Relaxed crystal structures

BBr3 (P63/m), relaxed in r2SCAN+D4:
{"group": "P6_3/m", "cell": {"a": 6.464, "c": 6.85}, "sites": [["B", "2c", "1/3", "2/3", 0.25], ["Br", "6h", 0.0492, 0.364, 0.25]]}

BCl3 (P63/m), relaxed in r2SCAN+D4:
{"group": "P6_3/m", "cell": {"a": 6.072, "c": 6.469}, "sites": [["B", "2c", "1/3", "2/3", 0.25], ["Cl", "6h", 0.0564, 0.3715, 0.25]]}

BF3 (P63/m), relaxed in r2SCAN+D4:
{"group": "P6_3/m", "cell": {"a": 4.768, "c": 5.077}, "sites": [["B", "2c", "1/3", "2/3", 0.25], ["F", "6h", 0.0549, 0.3941, 0.25]]}

BF3 (P41212), relaxed in r2SCAN+D4:
{"group": "P4_12_12", "cell": {"a": 5.087, "c": 8.082}, "sites": [["B", "4a", 0.4223, 0.4223, 0], ["F", "4a", 0.6039, 0.6039, 0], ["F", "8b", 0.3888, 0.2697, 0.1302]]}

BHF2 (P41212), relaxed in r2SCAN+D4:
{"group": "P4_12_12", "cell": {"a": 5.014, "c": 7.98}, "sites": [["B", "4a", 0.4348, 0.4348, 0], ["H", "4a", 0.6015, 0.6015, 0], ["F", "8b", 0.4005, 0.2731, 0.1293]]}

CH3BF2 (P21/m), relaxed in r2SCAN+D4:
{"group": "P2_1/m", "cell": {"a": 5.535, "b": 5.503, "c": 4.936, "beta": 103.57}, "sites": [["B", "2e", 0.0781, 0.25, -0.1725], ["C", "2e", 0.3436, 0.25, -0.2212], ["F", "2e", 0.0306, 0.25, 0.0809], ["F", "2e", -0.1225, 0.25, -0.3817], ["H", "2e", 0.4888, 0.25, -0.0298], ["H", "4f", 0.368, 0.4082, -0.3456]]}

BF3 (P212121), relaxed in r2SCAN+D4:
{"group": "P2_12_12_1", "cell": {"a": 4.501, "b": 5.534, "c": 8.065}, "sites": [["B", "4a", 0.1645, 0.0665, 0.3821], ["F", "4a", 0.0048, 0.5809, 0.9847], ["F", "4a", 0.086, 0.1854, 0.2475], ["F", "4a", 0.0933, 0.0638, 0.8842]]}

BF3 (R-3c), relaxed in r2SCAN+D4:
{"group": "R-3c", "cell": {"a": 4.784, "c": 15.052}, "sites": [["B", "6a", 0, 0, 0.25], ["F", "18e", 0.2746, 0, 0.25]]}
